Relaxed structures from a DFT study of Si in place of Hf at the 180° domain wall on (110) in polar orthorhombic (Pca21) Hf0.5Zr0.5O2

They can include metastable forms and reference structures, such as a clean host or a free molecule. Learned potentials proposed many of the starting structures, and made any amorphous part.

The defect with the wall at one place (Hf35O144SiZr36), relaxed in r2SCAN+rVV10:
216
Lattice="10.1258 0 0 5.0629 7.2776 0 0.0004 -2.2373 32.5797" pbc="T T T"
O 2.176 2.016 0.038
O 7.24 2.015 0.037
Zr 7.63 3.941 0.726
Zr 12.693 3.941 0.725
Zr 2.384 0.155 0.839
Zr 7.447 0.155 0.84
O 4.542 2.897 1.028
O 9.605 2.898 1.029
O 6.274 5.631 1.016
O 11.336 5.631 1.016
O 8.815 5.666 1.113
O 13.878 5.666 1.114
O 3.721 0.575 2.461
O 8.784 0.576 2.461
O 6.958 3.271 2.522
O 12.021 3.271 2.523
O 1.181 0.602 2.633
O 6.244 0.602 2.633
Hf 5.006 6.088 2.752
Hf 10.068 6.088 2.752
Hf 5.031 2.308 2.904
Hf 10.095 2.308 2.904
O 4.404 4.248 3.401
O 9.467 4.248 3.4
O 6.9 5.749 3.754
O 11.963 5.749 3.755
Zr 2.493 0.446 4.334
Zr 7.556 0.446 4.335
Zr 7.571 3.958 4.455
Zr 12.634 3.959 4.455
O 3.777 2.113 4.63
O 8.84 2.113 4.63
O 6.295 2.229 4.71
O 11.358 2.229 4.711
O 9.411 6.649 4.666
O 14.474 6.649 4.667
O 3.783 4.295 6.126
O 8.847 4.295 6.124
O 1.813 -0.171 6.163
O 6.877 -0.171 6.164
O 6.298 4.417 6.2
O 11.362 4.417 6.202
Hf 5.047 2.577 6.387
Hf 10.11 2.577 6.388
Hf 5.032 6.082 6.513
Hf 10.095 6.082 6.511
O 4.394 0.767 7.032
O 9.456 0.767 7.033
O 6.941 2.267 7.381
O 12.005 2.268 7.383
Zr 7.573 4.218 7.939
Zr 12.635 4.218 7.943
Zr 2.485 0.445 8.089
Zr 7.549 0.446 8.09
O 8.803 5.928 8.195
O 13.866 5.928 8.197
O 4.468 3.219 8.305
O 9.531 3.216 8.306
O 6.251 5.947 8.383
O 11.314 5.947 8.384
O 1.23 0.861 9.722
O 6.295 0.863 9.722
O 3.782 0.913 9.822
O 8.844 0.911 9.824
O 7.104 3.579 9.796
O 12.167 3.576 9.801
Hf 4.929 6.383 9.999
Hf 9.991 6.384 9.995
Hf 5.136 2.587 10.123
Hf 10.198 2.585 10.126
O 9.826 4.507 10.748
O 4.768 4.508 10.751
O 7.947 6.102 10.883
O 13.013 6.099 10.883
Zr 2.492 0.747 11.572
Zr 7.555 0.743 11.574
Zr 7.75 4.237 11.679
Zr 12.81 4.236 11.687
O 0.525 -0.301 11.87
O 5.592 -0.307 11.86
O 3.856 2.438 11.869
O 8.918 2.436 11.865
O 6.379 2.475 11.941
O 11.437 2.467 11.952
O 11.489 4.64 13.304
O 6.421 4.66 13.296
O 3.185 0.093 13.365
O 8.262 0.064 13.36
O 8.964 4.69 13.493
O 14.025 4.68 13.502
Hf 5.152 2.898 13.587
Hf 10.201 2.894 13.599
Hf 0.052 -0.892 13.743
Hf 5.115 -0.883 13.739
O 5.776 1.051 14.204
O 10.818 1.052 14.244
O 3.302 2.549 14.645
O 8.33 2.552 14.608
Zr 7.673 4.537 15.194
Zr 12.724 4.518 15.213
Zr 2.575 0.781 15.304
Zr 7.644 0.76 15.286
O 11.432 6.154 15.429
O 5.858 3.424 15.501
O 10.91 3.415 15.512
O 6.382 6.207 15.457
O 8.921 -0.963 15.588
O 3.86 -0.903 15.554
O 6.365 0.967 16.907
O 11.452 1.103 17.009
O 8.477 4.015 16.971
O 3.869 1.24 17.138
O 8.937 1.244 17.076
O 13.421 3.905 17.069
Hf 5.11 -0.678 17.231
Hf 10.205 -0.601 17.222
Hf 5.142 2.89 17.327
Hf 10.236 2.93 17.387
O 5.833 4.875 17.777
O 10.969 4.85 17.856
O 3.294 -0.932 18.305
O 8.442 -0.944 18.358
O 6.58 2.702 18.685
Zr 2.624 1.031 18.818
Zr 7.646 1.038 18.754
Zr 7.582 4.518 18.936
Zr 12.825 4.542 19.019
O 5.792 -0.016 19.149
O 11.547 2.732 19.113
O 10.942 -0.113 19.201
O 8.996 2.869 19.202
O 4.137 2.958 19.44
O 8.269 0.526 20.645
O 6.254 4.408 20.587
O 11.431 4.952 20.602
O 3.224 0.509 20.657
O 8.838 5.094 20.73
Hf 5.027 -0.468 20.945
Hf 10.179 3.267 20.852
O 14.011 5.024 20.855
Hf 10.045 -0.476 20.962
Si 4.928 3.247 21.106
O 5.679 1.674 21.331
O 10.815 1.442 21.457
O 3.363 2.915 21.903
O 8.388 2.921 21.951
Zr 7.513 4.836 22.394
Zr 7.528 1.219 22.548
Zr 12.646 4.945 22.465
O 1.195 -0.754 22.592
O 6.259 -0.622 22.628
Zr 2.51 1.146 22.554
O 5.611 3.759 22.735
O 3.741 -0.574 22.837
O 8.792 -0.52 22.845
O 10.894 3.778 22.797
O 11.336 1.412 24.217
O 6.266 1.47 24.226
O 8.243 4.292 24.224
O 13.332 4.318 24.263
O 3.747 1.588 24.365
O 8.813 1.592 24.366
Hf 10.072 -0.262 24.476
Hf 5.009 -0.248 24.475
Hf 5.011 3.254 24.624
Hf 10.084 3.253 24.589
O 5.734 5.208 25.051
O 10.779 5.223 25.059
O 3.196 -0.568 25.542
O 8.258 -0.566 25.544
Zr 2.483 1.382 26.085
Zr 7.558 1.393 26.084
Zr 7.565 4.91 26.181
Zr 12.619 4.914 26.194
O 6.279 3.075 26.333
O 11.336 3.072 26.3
O 5.722 0.308 26.416
O 10.775 0.3 26.415
O 8.829 3.201 26.439
O 3.759 3.191 26.452
O 3.777 -1.906 27.946
O 8.838 -1.906 27.947
O 3.21 0.79 27.906
O 8.277 0.797 27.907
O 6.292 5.237 27.851
O 11.35 5.23 27.855
Hf 5.027 3.526 28.12
Hf 10.084 3.523 28.115
Hf 5.046 -0.245 28.25
Hf 10.11 -0.247 28.254
O 5.702 1.724 28.762
O 10.774 1.725 28.75
O 8.214 3.219 29.122
O 13.277 3.219 29.125
Zr 7.577 5.168 29.679
Zr 12.637 5.165 29.682
Zr 2.547 1.397 29.831
Zr 7.608 1.397 29.831
O 1.288 -0.396 29.93
O 6.351 -0.398 29.927
O 5.629 4.169 30.038
O 10.689 4.165 30.037
O 3.839 -0.375 30.129
O 8.902 -0.375 30.129
O 3.816 1.82 31.46
O 8.879 1.82 31.459
O 8.069 4.525 31.532
O 13.131 4.524 31.534
O 6.326 1.863 31.559
O 11.389 1.863 31.558
Hf 5.176 0.06 31.735
Hf 10.238 0.06 31.736
Hf 4.98 3.541 31.863
Hf 10.042 3.541 31.862
O 5.348 -1.814 32.483
O 10.41 -1.814 32.484

The defect with the wall at one place (Hf35O144SiZr36), relaxed in r2SCAN+rVV10:
216
Lattice="10.1258 0 0 5.0629 7.2776 0 0.0004 -2.2373 32.5797" pbc="T T T"
O 2.219 1.999 0.05
O 7.278 1.997 0.05
Zr 7.672 3.92 0.739
Zr 12.736 3.922 0.741
Zr 2.416 0.135 0.847
Zr 7.478 0.135 0.856
O 4.578 2.873 1.036
O 9.637 2.87 1.03
O 6.309 5.612 1.027
O 11.37 5.613 1.037
O 13.916 5.648 1.118
O 8.85 5.65 1.113
O 8.796 0.548 2.478
O 3.745 0.557 2.47
O 6.969 3.247 2.529
O 12.04 3.267 2.53
O 1.199 0.593 2.655
O 6.265 0.582 2.669
Hf 5.026 6.074 2.766
Hf 10.077 6.076 2.765
Hf 5.049 2.289 2.914
Hf 10.108 2.294 2.912
O 4.409 4.232 3.408
O 9.462 4.231 3.389
O 6.904 5.733 3.764
O 11.938 5.732 3.805
Zr 2.493 0.439 4.36
Zr 7.562 0.418 4.386
Zr 7.579 3.943 4.458
Zr 12.642 3.958 4.473
O 3.78 2.108 4.631
O 8.851 2.075 4.619
O 6.307 2.211 4.748
O 11.362 2.268 4.725
O 9.38 6.605 4.69
O 14.453 6.612 4.675
O 1.713 -0.107 6.136
O 8.848 4.204 6.107
O 3.766 4.301 6.146
O 6.863 -0.221 6.246
O 6.294 4.42 6.22
O 11.35 4.423 6.312
Hf 10.11 2.532 6.401
Hf 5.028 2.587 6.392
Hf 4.998 6.099 6.543
Hf 10.056 6.069 6.537
O 4.354 0.78 6.986
O 9.35 0.754 7.027
O 6.829 2.229 7.489
O 11.958 2.254 7.452
Zr 7.56 4.232 7.939
Zr 12.636 4.203 7.988
O 8.69 5.909 8.02
Zr 2.546 0.434 8.118
Zr 7.482 0.448 8.162
O 4.428 3.236 8.309
O 9.451 3.167 8.312
O 13.819 5.921 8.281
O 6.227 6.004 8.356
O 11.171 6.029 8.653
O 3.721 1.035 9.707
O 8.819 0.835 9.767
O 7.018 3.595 9.805
O 12.083 3.59 9.829
O 1.205 0.913 9.874
O 6.238 0.763 10.023
Hf 5.022 6.392 10.004
Hf 5.098 2.587 10.126
Hf 10.207 2.677 10.092
Si 10.611 6.231 10.342
O 9.741 4.761 10.54
O 4.467 4.545 10.669
O 6.95 6.075 11.015
O 12.1 6.019 11.093
Zr 2.615 0.743 11.481
Zr 7.687 0.837 11.624
O 4.646 -0.375 11.72
Zr 7.673 4.336 11.691
O 8.976 2.537 11.8
Zr 12.776 4.185 11.769
O 9.502 -0.301 11.947
O 3.912 2.405 11.909
O 11.483 2.505 11.989
O 6.428 2.586 11.983
O 1.988 0.132 13.38
O 6.996 0.163 13.403
O 3.914 4.605 13.405
O 8.969 4.643 13.354
O 6.427 4.734 13.482
O 11.487 4.72 13.493
Hf 5.171 2.895 13.641
Hf 10.219 2.911 13.629
Hf 5.16 -0.863 13.728
Hf 0.107 -0.861 13.751
O 4.492 1.056 14.206
O 9.537 1.096 14.225
O 7.012 2.585 14.675
O 12.061 2.585 14.673
Zr 7.689 4.548 15.225
Zr 12.749 4.54 15.236
Zr 2.619 0.777 15.314
Zr 7.679 0.777 15.343
O 3.902 -1.057 15.469
O 8.963 -1.047 15.474
O 1.349 -0.937 15.59
O 6.402 -0.948 15.573
O 4.465 3.443 15.569
O 9.532 3.472 15.558
O 3.885 1.107 16.997
O 8.948 1.115 17.004
O 6.969 3.943 17.049
O 6.4 1.242 17.086
O 11.462 1.244 17.086
O 12.032 3.939 17.055
Hf 5.147 -0.603 17.258
Hf 10.215 -0.599 17.266
Hf 5.13 2.903 17.407
Hf 10.192 2.906 17.401
O 4.474 4.875 17.906
O 9.535 4.876 17.908
O 1.962 -0.906 18.27
O 7.028 -0.907 18.26
Zr 2.6 1.042 18.823
Zr 7.663 1.04 18.83
Zr 7.629 4.55 18.978
Zr 12.692 4.551 18.98
O 3.823 2.756 19.081
O 8.886 2.756 19.08
O 4.551 0.042 19.182
O 9.611 0.042 19.186
O 6.336 2.777 19.277
O 11.397 2.779 19.275
O 6.358 4.975 20.608
O 11.421 4.976 20.608
O 2.107 0.405 20.681
O 7.17 0.401 20.682
O 8.91 5.02 20.709
O 13.973 5.02 20.71
Hf 4.998 3.218 20.888
Hf 10.061 3.217 20.886
Hf 5.193 -0.58 21.012
Hf 10.258 -0.579 21.014
O 4.828 1.343 21.633
O 9.89 1.343 21.633
O 7.996 2.935 21.771
O 13.06 2.937 21.772
Zr 7.606 4.862 22.458
Zr 12.668 4.862 22.459
Zr 2.724 1.075 22.571
Zr 7.787 1.075 22.573
O 3.898 -0.725 22.748
O 8.962 -0.724 22.749
O 1.356 -0.69 22.845
O 6.419 -0.69 22.845
O 5.629 3.819 22.762
O 10.692 3.819 22.761
O 6.45 1.498 24.195
O 11.513 1.498 24.195
O 8.277 4.197 24.257
O 13.339 4.197 24.258
O 3.926 1.527 24.367
O 8.989 1.527 24.367
Hf 5.165 -0.264 24.487
Hf 10.229 -0.264 24.487
Hf 5.138 3.234 24.639
Hf 10.202 3.234 24.639
O 5.768 5.174 25.134
O 10.83 5.174 25.134
O 3.271 -0.603 25.49
O 8.334 -0.603 25.491
Zr 2.614 1.372 26.071
Zr 7.677 1.372 26.072
Zr 7.661 4.885 26.193
Zr 12.723 4.886 26.194
O 5.821 0.298 26.403
O 10.884 0.299 26.403
O 6.393 3.04 26.366
O 11.456 3.04 26.366
O 3.876 3.158 26.448
O 8.939 3.158 26.447
O 3.292 0.761 27.903
O 8.355 0.76 27.903
O 6.385 5.224 27.863
O 11.448 5.224 27.864
O 8.933 5.348 27.941
O 13.995 5.348 27.942
Hf 5.121 3.508 28.127
Hf 10.184 3.508 28.128
Hf 5.136 -0.264 28.253
Hf 10.199 -0.264 28.252
O 5.775 1.698 28.771
O 10.838 1.698 28.772
O 8.29 3.199 29.122
O 13.353 3.199 29.124
Zr 7.658 5.151 29.682
Zr 12.72 5.15 29.685
Zr 2.619 1.378 29.833
Zr 7.681 1.378 29.833
O 1.364 -0.418 29.937
O 6.427 -0.418 29.939
O 5.698 4.15 30.047
O 10.76 4.151 30.048
O 3.917 -0.396 30.125
O 8.979 -0.395 30.126
O 3.873 1.798 31.466
O 8.934 1.799 31.467
O 8.125 4.514 31.541
O 13.186 4.513 31.545
O 6.385 1.847 31.565
O 11.448 1.849 31.567
Hf 5.237 0.043 31.744
Hf 10.301 0.044 31.742
Hf 5.03 3.523 31.869
Hf 10.094 3.524 31.87
O 0.339 -1.833 32.491
O 5.398 -1.833 32.495

The defect with the wall at one place (Hf35O144SiZr36), relaxed in r2SCAN+rVV10:
216
Lattice="10.1258 0 0 5.0629 7.2776 0 0.0004 -2.2373 32.5797" pbc="T T T"
O 2.2 2.004 0.042
O 7.262 2.004 0.041
Zr 7.653 3.93 0.728
Zr 12.716 3.93 0.728
Zr 2.407 0.144 0.843
Zr 7.47 0.144 0.844
O 4.565 2.887 1.032
O 9.628 2.887 1.032
O 6.296 5.62 1.02
O 11.36 5.62 1.02
O 8.838 5.655 1.117
O 13.901 5.655 1.117
O 3.744 0.564 2.465
O 8.807 0.564 2.465
O 6.981 3.26 2.526
O 12.044 3.26 2.526
O 1.205 0.591 2.636
O 6.267 0.591 2.637
Hf 5.029 6.077 2.756
Hf 10.092 6.077 2.756
Hf 5.055 2.297 2.907
Hf 10.118 2.297 2.907
O 4.428 4.237 3.404
O 9.49 4.237 3.404
O 6.924 5.738 3.758
O 11.987 5.738 3.758
Zr 2.517 0.434 4.339
Zr 7.579 0.434 4.34
Zr 7.595 3.947 4.457
Zr 12.657 3.948 4.458
O 3.8 2.102 4.634
O 8.863 2.102 4.634
O 6.319 2.218 4.713
O 11.381 2.217 4.713
O 9.436 6.639 4.671
O 14.5 6.64 4.671
O 3.807 4.289 6.127
O 8.87 4.284 6.128
O 1.837 -0.181 6.169
O 6.901 -0.183 6.171
O 6.322 4.406 6.203
O 11.384 4.406 6.204
Hf 5.069 2.566 6.39
Hf 10.134 2.565 6.391
Hf 5.055 6.073 6.518
Hf 10.12 6.072 6.519
O 4.417 0.756 7.038
O 9.481 0.756 7.041
O 6.961 2.254 7.387
O 12.028 2.257 7.385
Zr 7.597 4.208 7.937
Zr 12.66 4.208 7.942
Zr 2.511 0.435 8.096
Zr 7.571 0.435 8.102
O 8.827 5.917 8.204
O 13.889 5.919 8.206
O 4.488 3.204 8.303
O 9.553 3.203 8.308
O 6.276 5.937 8.387
O 11.337 5.935 8.39
O 6.323 0.838 9.737
O 1.254 0.855 9.723
O 3.806 0.899 9.837
O 8.865 0.901 9.843
O 7.123 3.56 9.791
O 12.189 3.578 9.8
Hf 4.957 6.376 10.001
Hf 10.013 6.37 10.01
Hf 5.159 2.569 10.123
Hf 10.217 2.572 10.129
O 4.788 4.496 10.739
O 9.848 4.489 10.747
O 7.972 6.094 10.9
O 13.05 6.096 10.91
Zr 2.514 0.739 11.592
Zr 7.577 0.719 11.613
Zr 7.756 4.212 11.668
Zr 12.83 4.23 11.683
O 0.562 -0.315 11.873
O 5.633 -0.337 11.88
O 3.865 2.45 11.859
O 6.38 2.411 11.926
O 8.933 2.417 11.893
O 11.457 2.482 11.942
O 6.415 4.542 13.233
O 11.501 4.654 13.331
O 3.3 0.146 13.357
O 8.262 0.038 13.458
O 8.978 4.704 13.474
O 14.04 4.7 13.516
Hf 5.132 2.846 13.59
Hf 10.223 2.91 13.587
Hf 0.066 -0.89 13.743
Hf 5.152 -0.855 13.774
O 10.845 1.081 14.181
O 5.835 1.06 14.255
O 3.263 2.555 14.63
O 8.398 2.534 14.674
Zr 7.649 4.542 15.122
O 6.55 6.184 15.126
Zr 12.745 4.536 15.173
Zr 2.505 0.732 15.303
Zr 7.728 0.764 15.384
O 6.464 -1.061 15.511
O 10.921 3.403 15.545
O 5.787 3.483 15.496
O 3.915 -0.926 15.579
O 9.173 -0.831 15.814
O 11.288 0.66 16.961
O 6.344 1.173 16.973
O 8.263 3.998 17.004
O 13.332 3.991 17.009
O 3.76 1.308 17.089
Hf 5.106 -0.527 17.22
O 8.917 1.243 17.213
Hf 5.019 3.022 17.302
Hf 10.047 2.997 17.326
Si 9.976 -0.543 17.474
O 5.661 5.16 17.698
O 10.796 4.921 17.831
O 3.303 -0.867 18.309
O 8.412 -0.872 18.27
Zr 2.443 1.047 18.759
Zr 7.57 1.157 18.832
Zr 12.625 4.634 18.916
Zr 7.525 4.701 18.91
O 11.318 2.734 18.963
O 6.252 2.869 18.99
O 10.66 -0.031 19.098
O 5.818 -0.013 19.161
O 3.736 2.916 19.193
O 8.789 2.963 19.208
O 3.176 0.503 20.59
O 8.261 0.527 20.63
O 11.33 4.903 20.578
O 6.26 4.958 20.583
O 8.809 5.079 20.729
O 13.867 5.074 20.731
Hf 5.005 3.241 20.835
Hf 10.071 3.226 20.838
Hf 5.015 -0.535 20.956
Hf 10.066 -0.535 20.987
O 5.718 1.433 21.42
O 10.797 1.417 21.414
O 3.2 2.914 21.909
O 8.263 2.917 21.912
Zr 7.552 4.881 22.445
Zr 12.604 4.871 22.448
Zr 2.496 1.124 22.549
Zr 7.551 1.129 22.563
O 1.212 -0.714 22.695
O 6.27 -0.715 22.664
O 3.764 -0.577 22.81
O 8.82 -0.586 22.823
O 5.723 3.787 22.772
O 10.778 3.777 22.773
O 6.286 1.438 24.229
O 11.353 1.445 24.225
O 3.773 1.575 24.348
O 8.834 1.575 24.349
O 8.278 4.299 24.251
O 13.337 4.292 24.25
Hf 5.029 -0.267 24.48
Hf 10.098 -0.265 24.485
Hf 5.04 3.246 24.612
Hf 10.104 3.244 24.616
O 5.729 5.202 25.092
O 10.8 5.203 25.081
O 3.204 -0.577 25.53
O 8.267 -0.576 25.533
Zr 2.516 1.38 26.079
Zr 7.576 1.376 26.083
Zr 7.581 4.899 26.194
Zr 12.647 4.9 26.193
O 6.302 3.061 26.326
O 11.365 3.063 26.329
O 5.732 0.297 26.416
O 10.797 0.3 26.417
O 3.787 3.178 26.447
O 8.849 3.178 26.447
O 3.799 -1.917 27.945
O 8.862 -1.917 27.945
O 3.229 0.779 27.905
O 8.293 0.779 27.907
O 6.314 5.226 27.861
O 11.376 5.226 27.859
Hf 5.048 3.514 28.12
Hf 10.111 3.514 28.121
Hf 5.069 -0.256 28.255
Hf 10.133 -0.256 28.255
O 5.725 1.713 28.761
O 10.787 1.713 28.763
O 8.235 3.209 29.124
O 13.298 3.209 29.124
Zr 7.598 5.156 29.684
Zr 12.661 5.157 29.683
Zr 2.569 1.387 29.831
Zr 7.632 1.387 29.833
O 1.311 -0.407 29.933
O 6.374 -0.407 29.933
O 5.649 4.156 30.041
O 10.712 4.157 30.041
O 3.862 -0.387 30.13
O 8.925 -0.386 30.13
O 3.838 1.808 31.461
O 8.901 1.809 31.462
O 8.09 4.513 31.536
O 13.153 4.513 31.536
O 6.349 1.852 31.561
O 11.412 1.852 31.561
Hf 5.199 0.049 31.738
Hf 10.262 0.049 31.738
Hf 5.002 3.53 31.866
Hf 10.066 3.53 31.866
O 0.307 -1.825 32.486
O 5.369 -1.825 32.487

The defect with the wall at one place (Hf35O144SiZr36), relaxed in r2SCAN+rVV10:
216
Lattice="10.1258 0 0 5.0629 7.2776 0 0.0004 -2.2373 32.5797" pbc="T T T"
O 2.205 2.003 0.043
O 7.268 2.004 0.043
Zr 7.656 3.927 0.732
Zr 12.72 3.927 0.732
Zr 2.399 0.14 0.84
Zr 7.462 0.139 0.839
O 4.567 2.885 1.026
O 9.63 2.885 1.027
O 6.292 5.616 1.021
O 11.355 5.616 1.021
O 8.835 5.657 1.111
O 13.898 5.657 1.109
O 3.724 0.572 2.46
O 8.787 0.572 2.459
O 6.961 3.266 2.528
O 12.024 3.264 2.527
O 1.183 0.6 2.641
O 6.246 0.601 2.64
Hf 5.005 6.086 2.755
Hf 10.068 6.086 2.757
Hf 5.029 2.307 2.909
Hf 10.092 2.307 2.909
O 4.39 4.246 3.402
O 9.454 4.246 3.404
O 6.882 5.743 3.767
O 11.946 5.744 3.765
Zr 2.481 0.448 4.345
Zr 7.544 0.449 4.342
Zr 7.554 3.963 4.466
Zr 12.615 3.963 4.464
O 3.757 2.118 4.633
O 8.82 2.119 4.632
O 6.272 2.249 4.727
O 11.334 2.248 4.729
O 9.389 6.644 4.665
O 14.452 6.644 4.663
O 6.832 -0.146 6.149
O 3.743 4.303 6.141
O 8.807 4.304 6.144
O 1.773 -0.149 6.153
O 11.323 4.424 6.249
O 6.26 4.424 6.254
Hf 4.997 2.588 6.393
Hf 10.06 2.588 6.395
Hf 4.995 6.099 6.521
Hf 10.053 6.099 6.526
O 4.315 0.771 7.012
O 9.377 0.771 7.005
O 6.834 2.277 7.438
O 11.893 2.273 7.439
Zr 7.519 4.235 7.994
Zr 12.577 4.236 7.985
Zr 2.454 0.48 8.111
Zr 7.514 0.478 8.099
O 8.791 5.916 8.245
O 13.854 5.918 8.236
O 4.293 3.149 8.322
O 9.363 3.154 8.329
O 6.242 6.041 8.361
O 11.303 6.039 8.351
O 3.704 0.8 9.785
O 8.782 0.813 9.765
O 11.857 3.643 9.807
O 6.806 3.656 9.821
O 1.173 0.941 9.881
O 6.224 0.957 9.855
Hf 4.976 6.384 10.021
Hf 10.048 6.38 10.037
Hf 4.96 2.616 10.161
Hf 10.027 2.606 10.17
O 4.302 4.582 10.649
O 9.367 4.582 10.679
O 11.923 6.086 11.026
O 6.829 6.08 11.078
Zr 2.436 0.732 11.636
Zr 7.48 0.763 11.595
Zr 12.533 4.254 11.731
O 3.666 2.443 11.831
O 8.723 2.465 11.849
Zr 7.471 4.267 11.766
O 9.407 -0.266 11.957
O 4.372 -0.249 11.961
O 6.168 2.534 12.043
O 11.247 2.474 12.047
O 11.276 4.721 13.345
O 6.952 0.211 13.437
O 6.212 4.708 13.446
O 13.836 4.668 13.398
O 1.931 0.038 13.545
O 8.752 4.756 13.467
Hf 4.84 2.916 13.644
Hf 9.919 2.963 13.65
Hf 10.08 -0.859 13.741
Hf 5.025 -0.851 13.801
O 4.609 1.059 14.418
O 9.782 1.075 14.358
O 2.761 2.653 14.499
O 7.915 2.689 14.572
Zr 7.46 4.563 15.244
Zr 12.539 4.576 15.191
O 8.749 -1.048 15.285
Zr 7.771 0.765 15.338
Zr 2.562 0.832 15.376
O 3.699 -1.015 15.543
O 5.531 3.517 15.53
O 10.522 3.619 15.493
O 6.276 -0.969 15.578
O 1.021 -0.857 16.137
O 6.416 1.178 16.943
O 11.632 1.58 16.934
O 8.143 3.924 17.04
O 13.334 3.903 16.979
O 8.962 1.285 17.065
Hf 5.111 -0.584 17.231
O 3.918 1.189 17.15
Hf 5.106 2.881 17.383
Hf 10.176 2.921 17.363
Si 10.263 -0.954 17.579
O 10.87 4.868 17.858
O 5.673 4.806 18.014
O 8.633 -0.966 18.072
O 3.312 -0.926 18.324
Zr 7.732 1.091 18.728
Zr 2.571 1.09 18.759
O 10.857 -0.089 18.908
Zr 12.726 4.577 18.883
Zr 7.687 4.564 18.968
O 5.963 -0.098 19.109
O 6.407 2.704 19.113
O 11.458 2.764 19.16
O 3.86 2.853 19.182
O 8.954 2.866 19.194
O 8.394 0.446 20.555
O 3.309 0.469 20.596
O 6.394 4.936 20.606
O 11.465 4.917 20.599
O 8.954 5.016 20.733
O 14.002 5.026 20.675
Hf 5.142 3.194 20.837
Hf 5.151 -0.569 20.943
Hf 10.226 3.205 20.853
Hf 10.197 -0.577 20.969
O 10.904 1.336 21.382
O 5.814 1.367 21.451
O 3.312 2.876 21.891
O 8.36 2.864 21.888
Zr 7.671 4.842 22.445
Zr 12.737 4.837 22.416
Zr 2.619 1.075 22.534
Zr 7.664 1.082 22.53
O 1.329 -0.757 22.691
O 6.396 -0.763 22.68
O 3.882 -0.632 22.803
O 8.959 -0.631 22.766
O 5.825 3.749 22.765
O 10.91 3.72 22.775
O 6.397 1.407 24.212
O 11.457 1.403 24.213
O 8.371 4.249 24.249
O 13.435 4.264 24.241
O 3.876 1.537 24.332
O 8.937 1.532 24.326
Hf 5.136 -0.299 24.471
Hf 10.199 -0.298 24.474
Hf 5.133 3.213 24.604
Hf 10.201 3.204 24.612
O 5.822 5.168 25.082
O 10.879 5.165 25.081
O 3.291 -0.611 25.518
O 8.351 -0.609 25.506
Zr 2.602 1.347 26.062
Zr 7.662 1.349 26.061
Zr 7.662 4.868 26.188
Zr 12.722 4.87 26.181
O 6.383 3.029 26.322
O 11.448 3.027 26.324
O 5.811 0.274 26.408
O 10.871 0.273 26.408
O 3.866 3.146 26.434
O 8.93 3.141 26.439
O 6.375 5.203 27.85
O 11.438 5.203 27.848
O 3.283 0.756 27.9
O 8.345 0.754 27.898
O 8.922 5.338 27.938
O 13.984 5.339 27.934
Hf 5.106 3.496 28.115
Hf 10.171 3.496 28.118
Hf 5.123 -0.274 28.244
Hf 10.185 -0.274 28.245
O 5.769 1.694 28.758
O 10.832 1.693 28.759
O 8.281 3.193 29.116
O 13.343 3.193 29.115
Zr 7.642 5.144 29.675
Zr 12.706 5.144 29.673
Zr 2.606 1.372 29.825
Zr 7.669 1.372 29.824
O 1.349 -0.424 29.929
O 6.412 -0.424 29.928
O 5.683 4.146 30.037
O 10.747 4.145 30.038
O 3.901 -0.398 30.123
O 8.964 -0.399 30.122
O 3.857 1.8 31.46
O 8.919 1.8 31.46
O 8.109 4.512 31.534
O 13.172 4.513 31.533
O 6.37 1.849 31.555
O 11.433 1.849 31.556
Hf 5.222 0.047 31.735
Hf 10.285 0.047 31.736
Hf 5.015 3.525 31.859
Hf 10.078 3.524 31.86
O 0.323 -1.83 32.481
O 5.386 -1.83 32.48
